Relaxed structures: amorphous P0.5Si0.5O1.64N0.41 on GaN

The learned potential PET-MAD made the insulator by melting and quenching. DFT then relaxed each cell, the stacks only partly.

A periodic stack with two interfaces, and hydrogen caps where the channel is cut (Ga120H18N138O72P20Si20), relaxed in r2SCAN:
388
Lattice="9.5674 5.5237 0 -9.5674 5.5237 0 0 0 48.9789" pbc="T T T"
Ga -1.407 2.738 0.032
Ga 1.508 2.743 0.035
Ga 4.849 8.228 0.018
Ga 4.74 2.775 0.067
Ga -0.005 5.545 0.092
Ga 9.523 5.51 0.059
Ga 1.62 8.237 0.185
N -3.063 1.798 0.549
N -4.768 4.598 0.523
N -3.152 7.37 0.525
N -1.601 4.584 0.596
N 1.598 4.598 0.627
N 4.706 4.656 0.644
N 1.574 10.098 0.611
N 3.135 1.835 0.655
N 7.945 4.596 0.676
N -0.016 7.396 0.686
N 3.229 7.398 0.738
N 0.038 1.749 0.797
Ga -4.778 4.605 2.534
Ga 6.405 7.348 2.55
Ga -3.172 7.364 2.528
Ga 3.176 1.842 2.593
Ga -7.976 4.607 2.592
Ga -1.606 4.601 2.573
Ga 1.606 4.602 2.585
Ga 4.772 4.62 2.579
Ga 7.964 4.599 2.591
Ga -0.012 7.376 2.619
Ga 3.199 7.363 2.643
Ga 0.004 1.829 2.674
N 0 0 3.237
N -4.784 2.762 3.237
N -1.595 2.762 3.237
N 1.595 2.762 3.237
N 4.784 2.762 3.237
N -6.378 5.524 3.237
N -3.189 5.524 3.237
N 0 5.524 3.237
N 3.189 5.524 3.237
N 6.378 5.524 3.237
N -1.595 8.286 3.237
N 1.595 8.286 3.237
Ga 0 0 5.194
Ga -4.784 2.762 5.194
Ga -1.595 2.762 5.194
Ga 1.595 2.762 5.194
Ga 4.784 2.762 5.194
Ga -6.378 5.524 5.194
Ga -3.189 5.524 5.194
Ga 0 5.524 5.194
Ga 3.189 5.524 5.194
Ga 6.378 5.524 5.194
Ga -1.595 8.286 5.194
Ga 1.595 8.286 5.194
N -3.189 1.841 5.835
N 0 1.841 5.835
N 3.189 1.841 5.835
N -7.973 4.603 5.835
N -4.784 4.603 5.835
N -1.595 4.603 5.835
N 1.595 4.603 5.835
N 4.784 4.603 5.835
N 7.973 4.603 5.835
N -3.189 7.365 5.835
N 0 7.365 5.835
N 3.189 7.365 5.835
Ga -3.189 1.841 7.792
Ga 0 1.841 7.792
Ga 3.189 1.841 7.792
Ga -7.973 4.603 7.792
Ga -4.784 4.603 7.792
Ga -1.595 4.603 7.792
Ga 1.595 4.603 7.792
Ga 4.784 4.603 7.792
Ga 7.973 4.603 7.792
Ga -3.189 7.365 7.792
Ga 0 7.365 7.792
Ga 3.189 7.365 7.792
N 0 0 8.432
N -4.784 2.762 8.432
N -1.595 2.762 8.432
N 1.595 2.762 8.432
N 4.784 2.762 8.432
N -6.378 5.524 8.432
N -3.189 5.524 8.432
N 0 5.524 8.432
N 3.189 5.524 8.432
N 6.378 5.524 8.432
N -1.595 8.286 8.432
N 1.595 8.286 8.432
Ga 0 0 10.389
Ga -4.784 2.762 10.389
Ga -1.595 2.762 10.389
Ga 1.595 2.762 10.389
Ga 4.784 2.762 10.389
Ga -6.378 5.524 10.389
Ga -3.189 5.524 10.389
Ga 0 5.524 10.389
Ga 3.189 5.524 10.389
Ga 6.378 5.524 10.389
Ga -1.595 8.286 10.389
Ga 1.595 8.286 10.389
N -3.189 1.841 11.029
N 0 1.841 11.029
N 3.189 1.841 11.029
N -7.973 4.603 11.029
N -4.784 4.603 11.029
N -1.595 4.603 11.029
N 1.595 4.603 11.029
N 4.784 4.603 11.029
N 7.973 4.603 11.029
N -3.189 7.365 11.029
N 0 7.365 11.029
N 3.189 7.365 11.029
H -3.189 1.841 12.049
H 0 1.841 12.049
H 3.189 1.841 12.049
H -7.973 4.603 12.049
H -1.595 4.603 12.049
H 4.784 4.603 12.049
H -3.189 7.365 12.049
H 0 7.365 12.049
H 3.189 7.365 12.049
H -3.189 1.841 16.009
H 0 1.841 16.009
H 3.189 1.841 16.009
H -7.973 4.603 16.009
H -1.595 4.603 16.009
H 4.784 4.603 16.009
H -3.189 7.365 16.009
H 0 7.365 16.009
H 3.189 7.365 16.009
N -3.189 1.841 17.029
N 0 1.841 17.029
N 3.189 1.841 17.029
N -7.973 4.603 17.029
N -4.784 4.603 17.029
N -1.595 4.603 17.029
N 1.595 4.603 17.029
N 4.784 4.603 17.029
N 7.973 4.603 17.029
N -3.189 7.365 17.029
N 0 7.365 17.029
N 3.189 7.365 17.029
Ga 0 0 17.669
Ga -4.784 2.762 17.669
Ga -1.595 2.762 17.669
Ga 1.595 2.762 17.669
Ga 4.784 2.762 17.669
Ga -6.378 5.524 17.669
Ga -3.189 5.524 17.669
Ga 0 5.524 17.669
Ga 3.189 5.524 17.669
Ga 6.378 5.524 17.669
Ga -1.595 8.286 17.669
Ga 1.595 8.286 17.669
N 0 0 19.626
N -4.784 2.762 19.626
N -1.595 2.762 19.626
N 1.595 2.762 19.626
N 4.784 2.762 19.626
N -6.378 5.524 19.626
N -3.189 5.524 19.626
N 0 5.524 19.626
N 3.189 5.524 19.626
N 6.378 5.524 19.626
N -1.595 8.286 19.626
N 1.595 8.286 19.626
Ga -3.189 1.841 20.266
Ga 0 1.841 20.266
Ga 3.189 1.841 20.266
Ga -7.973 4.603 20.266
Ga -4.784 4.603 20.266
Ga -1.595 4.603 20.266
Ga 1.595 4.603 20.266
Ga 4.784 4.603 20.266
Ga 7.973 4.603 20.266
Ga -3.189 7.365 20.266
Ga 0 7.365 20.266
Ga 3.189 7.365 20.266
N -3.189 1.841 22.223
N 0 1.841 22.223
N 3.189 1.841 22.223
N -7.973 4.603 22.223
N -4.784 4.603 22.223
N -1.595 4.603 22.223
N 1.595 4.603 22.223
N 4.784 4.603 22.223
N 7.973 4.603 22.223
N -3.189 7.365 22.223
N 0 7.365 22.223
N 3.189 7.365 22.223
Ga 0 0 22.863
Ga -4.784 2.762 22.863
Ga -1.595 2.762 22.863
Ga 1.595 2.762 22.863
Ga 4.784 2.762 22.863
Ga -6.378 5.524 22.863
Ga -3.189 5.524 22.863
Ga 0 5.524 22.863
Ga 3.189 5.524 22.863
Ga 6.378 5.524 22.863
Ga -1.595 8.286 22.863
Ga 1.595 8.286 22.863
N 0 0 24.82
N -4.784 2.762 24.82
N -1.595 2.762 24.82
N 1.595 2.762 24.82
N 4.784 2.762 24.82
N -6.378 5.524 24.82
N -3.189 5.524 24.82
N 0 5.524 24.82
N 3.189 5.524 24.82
N 6.378 5.524 24.82
N -1.595 8.286 24.82
N 1.595 8.286 24.82
Ga 1.603 4.596 25.444
Ga 4.775 4.607 25.442
Ga 0.007 7.382 25.436
Ga -0.007 1.823 25.483
Ga -3.188 1.85 25.464
Ga 3.201 1.853 25.498
Ga -4.78 4.604 25.461
Ga -1.601 4.595 25.455
Ga 7.972 4.608 25.456
Ga -3.193 7.377 25.464
Ga 3.177 7.359 25.485
Ga 1.592 10.127 25.528
N 4.745 4.647 27.347
N -0.019 1.777 27.407
N -3.19 1.895 27.413
N -4.756 4.625 27.423
N -1.591 4.608 27.45
N 1.569 4.577 27.394
N 7.942 4.616 27.37
N -3.209 7.393 27.393
N 0.026 7.385 27.368
N 3.16 7.351 27.417
N 3.235 1.888 27.518
N -7.94 4.624 27.562
Ga 0.012 5.559 27.815
Ga 6.353 5.557 27.949
Ga -6.309 5.569 28.04
Ga -3.167 5.576 28.027
Ga -1.604 8.294 28.04
Ga 4.754 8.271 28.022
Ga -1.579 2.73 28.099
Ga 1.558 2.737 28.066
Ga 4.844 2.882 28.109
Ga 3.168 5.522 28.084
Ga 1.596 8.255 28.204
Ga -0.064 11.005 28.172
O 5.958 5.709 29.724
O 1.281 2.493 29.826
O 2.855 5.138 29.809
N -1.305 8.128 29.821
O 4.391 8.387 29.791
O -1.393 2.732 29.912
O 5.213 3.293 29.895
O -3.018 5.831 29.87
O 1.462 8.019 29.961
O -0.44 10.666 29.961
O -5.483 5.58 30.178
Si -0.002 2.971 30.66
P 5.775 4.514 30.698
P -1.021 9.402 30.729
Si -5.504 3.963 30.861
P -4.041 5.835 30.989
O 0.105 4.606 31.134
Si 3.04 5.367 31.378
N 7.138 4.204 31.461
Si 1.587 8.224 31.624
O -4.125 4.401 31.67
O 4.654 5.004 31.696
O 2.761 9.394 31.723
O 0.067 9.019 31.766
O 2.447 6.777 31.872
N -4.028 6.92 32.101
O 0.308 2.611 32.267
O 2.263 4.244 32.325
P 0.707 4.135 32.565
N -1.636 6.676 33.32
P -3.171 6.721 33.422
O 1.428 8.3 33.457
N 0.223 4.706 33.884
Si -0.707 5.905 34.512
N -3.944 6.501 34.772
P 1.512 7.838 34.85
O 2.825 6.991 35.044
O 0.308 6.991 35.293
O -1.71 5.49 35.78
O 1.568 9.022 35.858
P -3.29 5.669 36.024
O 5.252 6.761 36.29
Si 3.637 6.699 36.434
O 3.28 5.16 36.885
O 7.621 6.065 36.985
O -3.357 6.762 37.261
P 6.259 6.242 37.434
O 3.15 7.811 37.477
Si 2.012 8.95 37.46
O 5.556 4.829 37.833
O -6.995 4.853 37.928
P 4.007 4.732 38.232
O 3.787 3.189 38.343
O 0.811 8.447 38.365
N -1.647 8.119 38.473
O 5.95 7.182 38.619
O -4.579 4.806 38.708
P -2.771 7.083 38.676
P -5.95 5.15 39.109
O 3.621 5.584 39.342
O -2.176 5.787 39.335
P -0.38 8.348 39.4
O -3.927 7.603 39.582
N -6.315 6.576 39.662
P 4.018 2.395 39.778
N -0.266 4.178 40.063
O -6.506 4.106 40.209
N 0.063 6.914 40.236
O -0.428 1.231 40.278
Si 6.052 7.179 40.299
N -0.479 9.568 40.314
P -0.965 5.521 40.397
O 6.763 5.726 40.63
O -2.456 2.806 40.691
Si -0.837 2.748 40.756
N 3.793 3.334 40.949
Si 8.379 5.429 40.885
N 4.61 7.603 40.992
P 3.654 8.707 41.361
O 1.939 5.505 41.551
Si 1.215 6.92 41.607
N -1.688 5.642 41.84
O 2.244 8.168 41.862
Si 3.026 4.352 42.023
O -0.404 2.615 42.331
O -5.396 4.239 42.429
O 8.482 5.254 42.539
O 4.059 5.189 42.916
O 0.163 7.046 42.893
O 2.112 3.375 42.986
P -0.901 5.923 43.17
O -2.714 8.774 43.297
Si 0.582 3.233 43.388
O -4.43 6.609 43.497
Si 7.443 4.754 43.639
O -0.054 4.739 43.715
Si -4.941 5.066 43.765
O 6.322 5.858 43.914
Si -3.186 7.473 44.127
Si 4.716 5.724 44.29
N -1.917 6.292 44.426
O -3.764 4.376 44.657
O -6.285 5.118 44.665
O 0.439 2.44 44.823
N 4.062 7.177 44.87
O -1.367 10.049 45.128
O 1.076 7 45.269
N 4.532 4.565 45.47
Si -2.551 5.028 45.543
O -3.492 7.979 45.66
O 0.992 9.963 45.665
O -1.437 3.911 45.871
Si 0.093 3.43 46.046
O 1.338 4.504 45.97
Si -6.998 4.703 46.02
P 1.225 6.033 46.348
P 3.727 7.368 46.348
P -0.411 9.983 46.307
P 5.259 3.61 46.378
O 3.097 8.816 46.694
O -3.126 5.518 46.971
O 9.052 5.703 47.214
O -6.856 5.776 47.194
N 2.62 6.364 47.2
O -0.583 8.741 47.202
O 4.276 2.822 47.294
O 0.001 5.982 47.311
O 6.35 4.213 47.393
O 4.938 7.372 47.352
O 0.127 2.898 47.592
Ga -3.164 5.523 48.791
Ga -1.553 8.367 48.84
Ga 6.343 5.417 48.888
Ga -6.403 5.539 48.933
Ga 3.141 5.597 48.906

A periodic stack with two interfaces, and hydrogen caps where the channel is cut (Ga120H18N138O72P20Si20), relaxed in r2SCAN:
388
Lattice="9.5674 5.5237 0 -9.5674 5.5237 0 0 0 47.8273" pbc="T T T"
Ga 9.556 5.525 0.025
Ga -6.421 5.512 0.076
Ga 0.036 5.544 0.059
Ga -4.811 8.249 0.126
Ga 3.178 5.487 0.181
Ga 4.732 8.268 0.194
N 7.926 4.595 0.541
N 3.113 1.843 0.637
N -0.051 1.872 0.552
N -1.593 4.606 0.572
N -3.177 7.309 0.587
N -0.034 7.403 0.6
N 3.108 7.35 0.644
N -4.82 4.62 0.706
N 1.58 4.583 0.741
N 6.353 7.323 0.687
N 1.556 10.124 0.729
N 4.764 4.579 0.752
Ga 7.963 4.599 2.546
Ga 3.17 1.844 2.592
Ga -0.006 1.851 2.552
Ga -4.786 4.617 2.625
Ga -1.596 4.601 2.559
Ga 1.591 4.593 2.642
Ga 4.789 4.604 2.648
Ga -3.176 7.352 2.568
Ga -0.004 7.379 2.567
Ga 3.168 7.367 2.613
Ga 6.386 7.351 2.609
Ga 1.591 10.124 2.625
N 0 0 3.237
N -4.784 2.762 3.237
N -1.595 2.762 3.237
N 1.595 2.762 3.237
N 4.784 2.762 3.237
N -6.378 5.524 3.237
N -3.189 5.524 3.237
N 0 5.524 3.237
N 3.189 5.524 3.237
N 6.378 5.524 3.237
N -1.595 8.286 3.237
N 1.595 8.286 3.237
Ga 0 0 5.194
Ga -4.784 2.762 5.194
Ga -1.595 2.762 5.194
Ga 1.595 2.762 5.194
Ga 4.784 2.762 5.194
Ga -6.378 5.524 5.194
Ga -3.189 5.524 5.194
Ga 0 5.524 5.194
Ga 3.189 5.524 5.194
Ga 6.378 5.524 5.194
Ga -1.595 8.286 5.194
Ga 1.595 8.286 5.194
N -3.189 1.841 5.835
N 0 1.841 5.835
N 3.189 1.841 5.835
N -7.973 4.603 5.835
N -4.784 4.603 5.835
N -1.595 4.603 5.835
N 1.595 4.603 5.835
N 4.784 4.603 5.835
N 7.973 4.603 5.835
N -3.189 7.365 5.835
N 0 7.365 5.835
N 3.189 7.365 5.835
Ga -3.189 1.841 7.791
Ga 0 1.841 7.791
Ga 3.189 1.841 7.791
Ga -7.973 4.603 7.791
Ga -4.784 4.603 7.791
Ga -1.595 4.603 7.791
Ga 1.595 4.603 7.791
Ga 4.784 4.603 7.791
Ga 7.973 4.603 7.791
Ga -3.189 7.365 7.791
Ga 0 7.365 7.791
Ga 3.189 7.365 7.791
N 0 0 8.432
N -4.784 2.762 8.432
N -1.595 2.762 8.432
N 1.595 2.762 8.432
N 4.784 2.762 8.432
N -6.378 5.524 8.432
N -3.189 5.524 8.432
N 0 5.524 8.432
N 3.189 5.524 8.432
N 6.378 5.524 8.432
N -1.595 8.286 8.432
N 1.595 8.286 8.432
Ga 0 0 10.389
Ga -4.784 2.762 10.389
Ga -1.595 2.762 10.389
Ga 1.595 2.762 10.389
Ga 4.784 2.762 10.389
Ga -6.378 5.524 10.389
Ga -3.189 5.524 10.389
Ga 0 5.524 10.389
Ga 3.189 5.524 10.389
Ga 6.378 5.524 10.389
Ga -1.595 8.286 10.389
Ga 1.595 8.286 10.389
N -3.189 1.841 11.029
N 0 1.841 11.029
N 3.189 1.841 11.029
N -7.973 4.603 11.029
N -4.784 4.603 11.029
N -1.595 4.603 11.029
N 1.595 4.603 11.029
N 4.784 4.603 11.029
N 7.973 4.603 11.029
N -3.189 7.365 11.029
N 0 7.365 11.029
N 3.189 7.365 11.029
H -3.189 1.841 12.049
H 0 1.841 12.049
H 3.189 1.841 12.049
H -7.973 4.603 12.049
H -1.595 4.603 12.049
H 4.784 4.603 12.049
H -3.189 7.365 12.049
H 0 7.365 12.049
H 3.189 7.365 12.049
H -3.189 1.841 16.009
H 0 1.841 16.009
H 3.189 1.841 16.009
H -7.973 4.603 16.009
H -1.595 4.603 16.009
H 4.784 4.603 16.009
H -3.189 7.365 16.009
H 0 7.365 16.009
H 3.189 7.365 16.009
N -3.189 1.841 17.029
N 0 1.841 17.029
N 3.189 1.841 17.029
N -7.973 4.603 17.029
N -4.784 4.603 17.029
N -1.595 4.603 17.029
N 1.595 4.603 17.029
N 4.784 4.603 17.029
N 7.973 4.603 17.029
N -3.189 7.365 17.029
N 0 7.365 17.029
N 3.189 7.365 17.029
Ga 0 0 17.669
Ga -4.784 2.762 17.669
Ga -1.595 2.762 17.669
Ga 1.595 2.762 17.669
Ga 4.784 2.762 17.669
Ga -6.378 5.524 17.669
Ga -3.189 5.524 17.669
Ga 0 5.524 17.669
Ga 3.189 5.524 17.669
Ga 6.378 5.524 17.669
Ga -1.595 8.286 17.669
Ga 1.595 8.286 17.669
N 0 0 19.626
N -4.784 2.762 19.626
N -1.595 2.762 19.626
N 1.595 2.762 19.626
N 4.784 2.762 19.626
N -6.378 5.524 19.626
N -3.189 5.524 19.626
N 0 5.524 19.626
N 3.189 5.524 19.626
N 6.378 5.524 19.626
N -1.595 8.286 19.626
N 1.595 8.286 19.626
Ga -3.189 1.841 20.266
Ga 0 1.841 20.266
Ga 3.189 1.841 20.266
Ga -7.973 4.603 20.266
Ga -4.784 4.603 20.266
Ga -1.595 4.603 20.266
Ga 1.595 4.603 20.266
Ga 4.784 4.603 20.266
Ga 7.973 4.603 20.266
Ga -3.189 7.365 20.266
Ga 0 7.365 20.266
Ga 3.189 7.365 20.266
N -3.189 1.841 22.223
N 0 1.841 22.223
N 3.189 1.841 22.223
N -7.973 4.603 22.223
N -4.784 4.603 22.223
N -1.595 4.603 22.223
N 1.595 4.603 22.223
N 4.784 4.603 22.223
N 7.973 4.603 22.223
N -3.189 7.365 22.223
N 0 7.365 22.223
N 3.189 7.365 22.223
Ga 0 0 22.863
Ga -4.784 2.762 22.863
Ga -1.595 2.762 22.863
Ga 1.595 2.762 22.863
Ga 4.784 2.762 22.863
Ga -6.378 5.524 22.863
Ga -3.189 5.524 22.863
Ga 0 5.524 22.863
Ga 3.189 5.524 22.863
Ga 6.378 5.524 22.863
Ga -1.595 8.286 22.863
Ga 1.595 8.286 22.863
N 0 0 24.82
N -4.784 2.762 24.82
N -1.595 2.762 24.82
N 1.595 2.762 24.82
N 4.784 2.762 24.82
N -6.378 5.524 24.82
N -3.189 5.524 24.82
N 0 5.524 24.82
N 3.189 5.524 24.82
N 6.378 5.524 24.82
N -1.595 8.286 24.82
N 1.595 8.286 24.82
Ga -3.209 1.851 25.411
Ga -1.589 4.619 25.398
Ga -3.195 7.36 25.427
Ga 0.009 7.37 25.386
Ga -1.576 10.131 25.446
Ga -0.002 1.836 25.464
Ga -7.976 4.619 25.485
Ga -4.797 4.591 25.536
Ga 1.611 4.594 25.45
Ga 4.791 4.597 25.482
Ga -6.36 7.367 25.504
Ga 3.2 7.367 25.512
N -1.52 4.668 27.29
N -3.163 7.336 27.34
N 0.055 7.401 27.283
N 6.321 7.392 27.311
N -0.016 1.843 27.41
N 1.676 4.575 27.403
N -7.968 4.67 27.433
N -1.54 10.104 27.409
N 4.851 4.606 27.467
N -6.295 7.404 27.493
N 3.214 7.364 27.546
N -4.813 4.57 27.601
Ga -1.562 8.246 27.838
Ga -1.632 2.785 27.892
Ga 0.078 5.546 27.883
Ga 6.456 5.569 27.946
Ga 1.603 2.753 28.04
Ga -3.125 5.464 28.036
Ga 1.599 8.351 28.012
Ga 3.228 5.494 28.113
Ga -4.655 8.292 28.122
Ga -0.007 0.016 28.186
Ga -6.418 5.581 28.192
Ga 4.844 8.222 28.254
O -2.391 3.543 29.373
O 7.246 6.296 29.452
O 0.471 5.94 29.617
O -3.279 6.004 29.795
O -1.463 7.83 29.782
O 1.11 8.521 29.793
O 1.418 2.556 29.859
O 3.592 5.218 29.94
O -3.932 8.395 29.936
O -6.997 5.857 29.969
N 0.011 0.334 30.131
Si 0.127 7.362 30.226
P -2.98 7.328 30.503
P 1.412 1.166 30.589
N 4.794 7.435 30.612
P 8.074 6.236 30.744
Si -1.974 3.652 30.904
P 3.956 6.149 31.097
O -1.326 2.195 31.277
O -1.055 4.881 31.36
O 2.565 6.741 31.597
O -3.319 3.969 31.7
N 7.326 5.336 31.785
O 0.056 7.124 31.914
Si -4.325 2.787 32.04
N -2.635 7.174 32.001
N 1.37 1.371 32.126
Si -1.426 6.121 32.341
N 4.565 5.368 32.467
O -5.604 6.299 32.814
Si 1.501 6.926 32.803
N -5.487 3.608 32.923
P 6.282 5.743 32.915
O 6.113 7.294 33.018
P 1.59 2.35 33.304
O 2.859 3.258 33.266
O 0.368 3.406 33.319
O 1.674 8.377 33.535
P -5.119 5.225 33.676
N 1.642 5.542 33.722
Si 3.349 4.752 33.834
O -0.896 5.659 33.774
P 3.096 8.774 34.142
O 6.821 5.221 34.242
P 0.28 4.718 34.295
O -3.843 5.168 34.386
O 1.578 1.604 34.639
O -6.431 4.675 34.731
O 3.457 7.63 35.022
N 4.026 4.998 35.25
O -0.804 1.178 35.593
N -0.074 4.353 35.69
Si 7.241 6.055 35.795
Si 4.427 6.443 35.989
Si 0.753 1.31 36.071
N 5.96 7.006 36.056
O -8.259 5.425 36.668
O 7.552 4.882 36.914
O 1.176 2.543 37.032
Si 0.482 4.05 37.225
O 3.587 6.675 37.361
O 1.26 5.47 37.545
O 1.517 8.324 37.501
Si 2.088 6.821 37.877
Si 1.368 9.908 37.936
O -0.568 3.759 38.399
Si 8.074 5.202 38.417
O -1.569 1.252 38.696
O -0.033 10.109 38.688
O -7.011 4.774 38.973
Si -1.437 2.772 39.365
O 7.256 4.249 39.481
O 2.192 6.805 39.515
N 2.859 1.704 39.621
O 2.681 4.36 39.722
N 4.988 3.184 39.754
N -2.826 3.477 39.796
O -4.932 5.311 40.119
P -6.469 5.721 40.131
P 3.48 3.015 40.16
P 2.966 5.809 40.41
P -3.258 9.062 40.419
O -0.368 2.408 40.636
O 4.376 6.073 40.667
Si -3.826 4.252 40.778
O -2.47 7.724 40.934
N -7.075 5.382 41.521
O -4.657 3.212 41.748
O 3.279 3.249 41.724
O 6.221 4.345 41.724
O 2.055 5.852 41.68
O -2.959 5.399 41.8
O 8.223 6.021 41.896
P -0.677 1.945 42.081
P -2.917 6.854 42.207
O -4.354 7.309 42.521
O 0.684 1.58 42.741
Si 7.033 5.329 42.757
O -1.474 2.854 42.9
Si -7.594 6.106 42.875
Si 4.993 7.727 42.983
Si 3.953 2.67 43.066
P 2.052 6.467 43.161
O 5.979 6.461 43.178
O 1.019 7.484 43.34
O 3.522 7.084 43.378
N -2.026 7.121 43.492
O -6.583 7.112 43.729
O 4.477 3.931 43.945
O -7.956 4.909 44.001
N 1.884 5.063 43.952
N -1.942 9.858 43.994
O -3.941 3.326 44.077
P -1.81 8.389 44.362
P 1.678 4.784 45.436
P -3.575 3.466 45.546
Si 4.671 4.29 45.506
P -7.963 4.776 45.521
O -1.526 8.05 45.825
O 1.406 3.342 45.935
O -2.253 2.776 45.969
O -3.46 4.956 45.964
O 5.78 5.322 46.022
O -9.223 5.508 46.045
O 1.554 8.821 45.971
O 3.216 5.053 46.117
O -6.685 5.437 46.083
O -4.789 2.793 46.219
O 4.779 2.835 46.163
O 0.755 5.764 46.189
Ga -1.624 8.274 47.709
Ga -1.682 2.752 47.757
Ga 1.553 2.807 47.761
Ga -3.237 5.466 47.76
Ga 6.287 5.51 47.778
Ga 1.555 8.329 47.777
